Relaxed crystal structures

TmAgPo2 (P-421m), relaxed in r2SCAN+rVV10:
{"group": "P-42_1m", "cell": {"a": 7.167, "c": 4.729}, "sites": [["Tm", "2c", 0, 0.5, 0.1792], ["Ag", "2a", 0, 0, 0], ["Po", "4e", 0.2037, 0.7037, 0.6979]]}

AcAgTe2 (P-421m), relaxed in r2SCAN+rVV10:
{"group": "P-42_1m", "cell": {"a": 7.538, "c": 5.088}, "sites": [["Ac", "2c", 0, 0.5, 0.2606], ["Ag", "2a", 0, 0, 0], ["Te", "4e", 0.1984, 0.6984, 0.7648]]}

YAuTe2 (R-3m), relaxed in r2SCAN+rVV10:
{"group": "R-3m", "cell": {"a": 4.477, "c": 25.268}, "sites": [["Au", "3a", 0, 0, 0], ["Y", "3b", 0, 0, 0.5], ["Te", "6c", 0, 0, 0.1012]]}

YAuTe2 (C2/m), relaxed in r2SCAN+rVV10:
{"group": "C2/m", "cell": {"a": 8.015, "b": 4.368, "c": 7.442, "beta": 91.54}, "sites": [["Y", "2a", 0, 0, 0], ["Au", "2d", 0, 0.5, 0.5], ["Te", "4i", 0.6833, 0, 0.2221]]}

LuAgTe2 (R3m), relaxed in r2SCAN+rVV10:
{"group": "R3m", "cell": {"a": 4.355, "c": 22.427}, "sites": [["Lu", "3a", 0, 0, 0], ["Ag", "3a", 0, 0, 0.1411], ["Te", "3a", 0, 0, 0.2621], ["Te", "3a", 0, 0, 0.7478]]}

LaAgTe2 (P3m1), relaxed in r2SCAN+rVV10:
{"group": "P3m1", "cell": {"a": 4.652, "c": 7.223}, "sites": [["La", "1a", 0, 0, 0], ["Te", "1b", "1/3", "2/3", 0.2338], ["Te", "1c", "2/3", "1/3", 0.7371], ["Ag", "1b", "1/3", "2/3", 0.6208]]}
